Relaxed crystal structures

NiGa2Sb3 (P4/mmm), relaxed in r2SCAN+rVV10:
{"group": "P4/mmm", "cell": {"a": 3.017, "c": 14.231}, "sites": [["Ni", "1a", 0, 0, 0], ["Ga", "2h", 0.5, 0.5, 0.0958], ["Sb", "1b", 0, 0, 0.5], ["Sb", "2g", 0, 0, 0.286]]}

NiGa2Sb3 (R3m), relaxed in r2SCAN+rVV10:
{"group": "R3m", "cell": {"a": 4.089, "c": 30.643}, "sites": [["Sb", "3a", 0, 0, 0], ["Ni", "3a", 0, 0, 0.7114], ["Sb", "3a", 0, 0, 0.4124], ["Ga", "3a", 0, 0, 0.4988], ["Sb", "3a", 0, 0, 0.1987], ["Ga", "3a", 0, 0, 0.2861]]}

NiGa2Sb3 (Imm2), relaxed in r2SCAN+rVV10:
{"group": "Imm2", "cell": {"a": 4.307, "b": 12.775, "c": 5.732}, "sites": [["Ni", "2a", 0, 0, 0], ["Ga", "4d", 0, 0.337, -0.0137], ["Sb", "2b", 0, 0.5, 0.6938], ["Sb", "4d", 0, 0.1565, 0.7574]]}

NiGa2Sb3 (P3m1), relaxed in r2SCAN+rVV10:
{"group": "P3m1", "cell": {"a": 4.158, "c": 9.86}, "sites": [["Sb", "1a", 0, 0, 0], ["Ni", "1c", "2/3", "1/3", 0.1291], ["Sb", "1b", "1/3", "2/3", 0.2399], ["Ga", "1b", "1/3", "2/3", 0.5096], ["Sb", "1c", "2/3", "1/3", 0.6088], ["Ga", "1c", "2/3", "1/3", 0.874]]}

NiGa2Sb3 (P3m1), relaxed in r2SCAN+rVV10:
{"group": "P3m1", "cell": {"a": 4.188, "c": 124.68}, "sites": [["Sb", "1a", 0, 0, 0], ["Sb", "1b", "1/3", "2/3", 0.0196], ["Sb", "1a", 0, 0, 0.0388], ["Sb", "1b", "1/3", "2/3", 0.0583], ["Sb", "1a", 0, 0, 0.0778], ["Sb", "1b", "1/3", "2/3", 0.0972], ["Sb", "1a", 0, 0, 0.1167], ["Sb", "1b", "1/3", "2/3", 0.1362], ["Sb", "1a", 0, 0, 0.1557], ["Sb", "1b", "1/3", "2/3", 0.1752], ["Sb", "1a", 0, 0, 0.1948], ["Sb", "1b", "1/3", "2/3", 0.2141], ["Sb", "1a", 0, 0, 0.2339], ["Sb", "1b", "1/3", "2/3", 0.2521], ["Ni", "1c", "2/3", "1/3", 0.0093], ["Ni", "1c", "2/3", "1/3", 0.0291], ["Ni", "1c", "2/3", "1/3", 0.0485], ["Ni", "1c", "2/3", "1/3", 0.068], ["Ni", "1c", "2/3", "1/3", 0.0875], ["Ni", "1c", "2/3", "1/3", 0.107], ["Ni", "1c", "2/3", "1/3", 0.1265], ["Ni", "1c", "2/3", "1/3", 0.146], ["Ni", "1c", "2/3", "1/3", 0.1655], ["Ni", "1c", "2/3", "1/3", 0.1849], ["Ni", "1c", "2/3", "1/3", 0.2044], ["Ni", "1c", "2/3", "1/3", 0.2238], ["Ni", "1c", "2/3", "1/3", 0.2437], ["Ga", "1b", "1/3", "2/3", 0.2733], ["Sb", "1c", "2/3", "1/3", 0.2809], ["Ga", "1c", "2/3", "1/3", 0.302], ["Sb", "1a", 0, 0, 0.3096], ["Ga", "1a", 0, 0, 0.3307], ["Sb", "1b", "1/3", "2/3", 0.3382], ["Ga", "1b", "1/3", "2/3", 0.3593], ["Sb", "1c", "2/3", "1/3", 0.3669], ["Ga", "1c", "2/3", "1/3", 0.388], ["Sb", "1a", 0, 0, 0.3956], ["Ga", "1a", 0, 0, 0.4167], ["Sb", "1b", "1/3", "2/3", 0.4243], ["Ga", "1b", "1/3", "2/3", 0.4454], ["Sb", "1c", "2/3", "1/3", 0.453], ["Ga", "1c", "2/3", "1/3", 0.4741], ["Sb", "1a", 0, 0, 0.4816], ["Ga", "1a", 0, 0, 0.5027], ["Sb", "1b", "1/3", "2/3", 0.5103], ["Ga", "1b", "1/3", "2/3", 0.5314], ["Sb", "1c", "2/3", "1/3", 0.539], ["Ga", "1c", "2/3", "1/3", 0.5601], ["Sb", "1a", 0, 0, 0.5676], ["Ga", "1a", 0, 0, 0.5888], ["Sb", "1b", "1/3", "2/3", 0.5963], ["Ga", "1b", "1/3", "2/3", 0.6174], ["Sb", "1c", "2/3", "1/3", 0.625], ["Ga", "1c", "2/3", "1/3", 0.6461], ["Sb", "1a", 0, 0, 0.6537], ["Ga", "1a", 0, 0, 0.6748], ["Sb", "1b", "1/3", "2/3", 0.6823], ["Ga", "1b", "1/3", "2/3", 0.7035], ["Sb", "1c", "2/3", "1/3", 0.711], ["Ga", "1c", "2/3", "1/3", 0.7321], ["Sb", "1a", 0, 0, 0.7397], ["Ga", "1a", 0, 0, 0.7608], ["Sb", "1b", "1/3", "2/3", 0.7684], ["Ga", "1b", "1/3", "2/3", 0.7895], ["Sb", "1c", "2/3", "1/3", 0.797], ["Ga", "1c", "2/3", "1/3", 0.8181], ["Sb", "1a", 0, 0, 0.8257], ["Ga", "1a", 0, 0, 0.8468], ["Sb", "1b", "1/3", "2/3", 0.8544], ["Ga", "1b", "1/3", "2/3", 0.8755], ["Sb", "1c", "2/3", "1/3", 0.8831], ["Ga", "1c", "2/3", "1/3", 0.9042], ["Sb", "1a", 0, 0, 0.9117], ["Ga", "1a", 0, 0, 0.9329], ["Sb", "1b", "1/3", "2/3", 0.9405], ["Ga", "1b", "1/3", "2/3", 0.9616], ["Sb", "1c", "2/3", "1/3", 0.9692], ["Ga", "1c", "2/3", "1/3", 0.9901]]}

NiGa2Sb3 (P3m1), relaxed in r2SCAN+rVV10:
{"group": "P3m1", "cell": {"a": 4.158, "c": 110.149}, "sites": [["Ga", "1b", "1/3", "2/3", 0.9846], ["Ni", "1c", "2/3", "1/3", 0.9939], ["Ga", "1a", 0, 0, 0.0004], ["Ni", "1b", "1/3", "2/3", 0.006], ["Ga", "1c", "2/3", "1/3", 0.0156], ["Ga", "1b", "1/3", "2/3", 0.0276], ["Ni", "1c", "2/3", "1/3", 0.0373], ["Ga", "1a", 0, 0, 0.0433], ["Ni", "1b", "1/3", "2/3", 0.0491], ["Ga", "1c", "2/3", "1/3", 0.0588], ["Ga", "1b", "1/3", "2/3", 0.0708], ["Ni", "1c", "2/3", "1/3", 0.0805], ["Ga", "1a", 0, 0, 0.0865], ["Ni", "1b", "1/3", "2/3", 0.0924], ["Ga", "1c", "2/3", "1/3", 0.1021], ["Ga", "1b", "1/3", "2/3", 0.1141], ["Ni", "1c", "2/3", "1/3", 0.1237], ["Ga", "1a", 0, 0, 0.1297], ["Ni", "1b", "1/3", "2/3", 0.1357], ["Ga", "1c", "2/3", "1/3", 0.1453], ["Ga", "1b", "1/3", "2/3", 0.1574], ["Ni", "1c", "2/3", "1/3", 0.167], ["Ga", "1a", 0, 0, 0.173], ["Ni", "1b", "1/3", "2/3", 0.1789], ["Ga", "1c", "2/3", "1/3", 0.1886], ["Ga", "1b", "1/3", "2/3", 0.2007], ["Ni", "1c", "2/3", "1/3", 0.2101], ["Ga", "1a", 0, 0, 0.2176], ["Ni", "1b", "1/3", "2/3", 0.2218], ["Ga", "1c", "2/3", "1/3", 0.2315], ["Sb", "1c", "2/3", "1/3", 0.255], ["Ga", "1a", 0, 0, 0.2638], ["Sb", "1a", 0, 0, 0.2878], ["Ga", "1c", "2/3", "1/3", 0.2965], ["Sb", "1c", "2/3", "1/3", 0.3204], ["Ga", "1b", "1/3", "2/3", 0.3291], ["Sb", "1b", "1/3", "2/3", 0.353], ["Ga", "1a", 0, 0, 0.3617], ["Sb", "1a", 0, 0, 0.3857], ["Ga", "1c", "2/3", "1/3", 0.3943], ["Sb", "1c", "2/3", "1/3", 0.4183], ["Ga", "1b", "1/3", "2/3", 0.4269], ["Sb", "1b", "1/3", "2/3", 0.4514], ["Sb", "1a", 0, 0, 0.4662], ["Sb", "1c", "2/3", "1/3", 0.487], ["Sb", "1b", "1/3", "2/3", 0.502], ["Sb", "1a", 0, 0, 0.523], ["Sb", "1c", "2/3", "1/3", 0.5377], ["Sb", "1b", "1/3", "2/3", 0.5591], ["Sb", "1a", 0, 0, 0.5737], ["Sb", "1c", "2/3", "1/3", 0.5954], ["Sb", "1b", "1/3", "2/3", 0.6099], ["Sb", "1a", 0, 0, 0.6318], ["Sb", "1c", "2/3", "1/3", 0.6462], ["Sb", "1b", "1/3", "2/3", 0.6681], ["Sb", "1a", 0, 0, 0.6826], ["Sb", "1c", "2/3", "1/3", 0.7045], ["Sb", "1b", "1/3", "2/3", 0.7189], ["Sb", "1a", 0, 0, 0.7408], ["Sb", "1c", "2/3", "1/3", 0.7552], ["Sb", "1b", "1/3", "2/3", 0.7771], ["Sb", "1a", 0, 0, 0.7915], ["Sb", "1c", "2/3", "1/3", 0.8133], ["Sb", "1b", "1/3", "2/3", 0.8279], ["Sb", "1a", 0, 0, 0.8494], ["Sb", "1c", "2/3", "1/3", 0.8641], ["Sb", "1b", "1/3", "2/3", 0.8851], ["Sb", "1a", 0, 0, 0.9001], ["Sb", "1c", "2/3", "1/3", 0.9197], ["Sb", "1b", "1/3", "2/3", 0.9355], ["Sb", "1a", 0, 0, 0.9538], ["Sb", "1c", "2/3", "1/3", 0.9702]]}

NiGa2Sb3 (Pm), relaxed in r2SCAN+rVV10:
{"group": "Pm", "cell": {"a": 8.511, "b": 4.167, "c": 49.649, "beta": 88.67}, "sites": [["Ni", "1a", 0, 0, 0], ["Sb", "1b", 0.2954, 0.5, 0.0119], ["Sb", "1b", 0.8126, 0.5, 1.0014], ["Ni", "1b", 0.7378, 0.5, 0.0493], ["Ni", "1a", 0.2484, 0, 0.0425], ["Sb", "1a", 0.9381, 0, 0.0515], ["Sb", "1a", 0.5569, 0, 0.0422], ["Ni", "1a", 0.4097, 0, 0.0872], ["Ni", "1b", 0.9205, 0.5, 0.0869], ["Sb", "1b", 0.6038, 0.5, 0.0944], ["Sb", "1b", 0.2229, 0.5, 0.0779], ["Ni", "1b", 0.0906, 0.5, 0.1263], ["Ni", "1a", 0.5903, 0, 0.1272], ["Sb", "1a", 0.2784, 0, 0.1338], ["Sb", "1a", 0.9017, 0, 0.1192], ["Ni", "1a", 0.7703, 0, 0.1667], ["Ni", "1b", 0.2656, 0.5, 0.1661], ["Sb", "1b", 0.9587, 0.5, 0.174], ["Sb", "1b", 0.5802, 0.5, 0.1608], ["Ni", "1b", 0.4473, 0.5, 0.2063], ["Ni", "1a", 0.9427, 0, 0.2067], ["Sb", "1a", 0.6322, 0, 0.2136], ["Sb", "1a", 0.2531, 0, 0.1987], ["Ni", "1a", 0.1238, 0, 0.2465], ["Sb", "1b", 0.3172, 0.5, 0.2519], ["Sb", "1b", 0.9429, 0.5, 0.2425], ["Ga", "1a", 0.3583, 0, 0.2854], ["Ga", "1a", 0.9167, 0, 0.282], ["Sb", "1a", 0.1267, 0, 0.3207], ["Sb", "1a", 0.6391, 0, 0.3091], ["Ga", "1b", 0.1309, 0.5, 0.3517], ["Ga", "1b", 0.6361, 0.5, 0.3425], ["Sb", "1b", 0.3929, 0.5, 0.3775], ["Sb", "1b", 0.8648, 0.5, 0.3783], ["Ga", "1a", 0.3824, 0, 0.4095], ["Ga", "1a", 0.8659, 0, 0.4101], ["Sb", "1a", 0.121, 0, 0.4393], ["Sb", "1a", 0.6188, 0, 0.4423], ["Ga", "1b", 0.1165, 0.5, 0.4715], ["Ga", "1b", 0.615, 0.5, 0.4737], ["Sb", "1b", 0.3581, 0.5, 0.5037], ["Sb", "1b", 0.865, 0.5, 0.5035], ["Ga", "1a", 0.355, 0, 0.5355], ["Ga", "1a", 0.8594, 0, 0.5353], ["Sb", "1a", 0.1026, 0, 0.5668], ["Sb", "1a", 0.6034, 0, 0.5661], ["Ga", "1b", 0.0983, 0.5, 0.5985], ["Ga", "1b", 0.599, 0.5, 0.5979], ["Sb", "1b", 0.3454, 0.5, 0.6292], ["Sb", "1b", 0.8435, 0.5, 0.6293], ["Ga", "1a", 0.3408, 0, 0.6609], ["Ga", "1a", 0.8395, 0, 0.6611], ["Sb", "1a", 0.0865, 0, 0.6919], ["Sb", "1a", 0.5854, 0, 0.6922], ["Ga", "1b", 0.0823, 0.5, 0.7237], ["Ga", "1b", 0.5808, 0.5, 0.724], ["Sb", "1b", 0.3269, 0.5, 0.7551], ["Sb", "1b", 0.8278, 0.5, 0.7546], ["Ga", "1a", 0.3224, 0, 0.787], ["Ga", "1a", 0.8235, 0, 0.7863], ["Sb", "1a", 0.0669, 0, 0.8178], ["Sb", "1a", 0.5705, 0, 0.8176], ["Ga", "1b", 0.0619, 0.5, 0.8496], ["Ga", "1b", 0.5674, 0.5, 0.8493], ["Sb", "1b", 0.311, 0.5, 0.8797], ["Sb", "1b", 0.8096, 0.5, 0.8814], ["Ga", "1a", 0.3096, 0, 0.9112], ["Ga", "1a", 0.7979, 0, 0.9135], ["Sb", "1a", 0.0556, 0, 0.9425], ["Sb", "1a", 0.5431, 0, 0.9443], ["Ga", "1b", 0.0881, 0.5, 0.9744], ["Ga", "1b", 0.5405, 0.5, 0.9765]]}

NiGa2Sb3 (P21), relaxed in r2SCAN+rVV10:
{"group": "P2_1", "cell": {"a": 6.36, "b": 6.382, "c": 6.659, "beta": 102.28}, "sites": [["Ni", "2a", 0.2393, 0, 0.0157], ["Ga", "2a", 0.1814, 0.1557, 0.6875], ["Ga", "2a", 0.3253, 0.4762, 0.531], ["Sb", "2a", 0.1355, 0.3572, 0.1268], ["Sb", "2a", 0.2392, 0.8775, 0.3895], ["Sb", "2a", 0.3798, 0.6439, 0.9346]]}

NiGa2Sb3 (P21/m), relaxed in r2SCAN+rVV10:
{"group": "P2_1/m", "cell": {"a": 4.768, "b": 4.137, "c": 55.664, "beta": 92.09}, "sites": [["Ni", "2e", 0.0353, 0.25, 0.0305], ["Ni", "2e", 0.3611, 0.25, 0.1137], ["Ni", "2e", 0.6719, 0.25, 0.9495], ["Ni", "2e", 0.9329, 0.25, 0.9065], ["Ga", "2e", 0.0993, 0.25, 0.8312], ["Ga", "2e", 0.169, 0.25, 0.948], ["Ga", "2e", 0.2047, 0.25, 0.0722], ["Ga", "2e", 0.4359, 0.25, 0.9074], ["Ga", "2e", 0.5362, 0.25, 0.0319], ["Ga", "2e", 0.7885, 0.25, 0.8649], ["Ga", "2e", 0.8383, 0.25, 0.9906], ["Ga", "2e", 0.8566, 0.25, 0.1119], ["Sb", "2e", 0.0355, 0.25, 0.7838], ["Sb", "2e", 0.1233, 0.25, 0.6709], ["Sb", "2e", 0.162, 0.25, 0.7235], ["Sb", "2e", 0.1839, 0.25, 0.5581], ["Sb", "2e", 0.2358, 0.25, 0.6108], ["Sb", "2e", 0.237, 0.25, 0.4454], ["Sb", "2e", 0.2896, 0.25, 0.4982], ["Sb", "2e", 0.297, 0.25, 0.3328], ["Sb", "2e", 0.3436, 0.25, 0.3855], ["Sb", "2e", 0.3825, 0.25, 0.2197], ["Sb", "2e", 0.4186, 0.25, 0.2723], ["Sb", "2e", 0.5558, 0.25, 0.158]]}
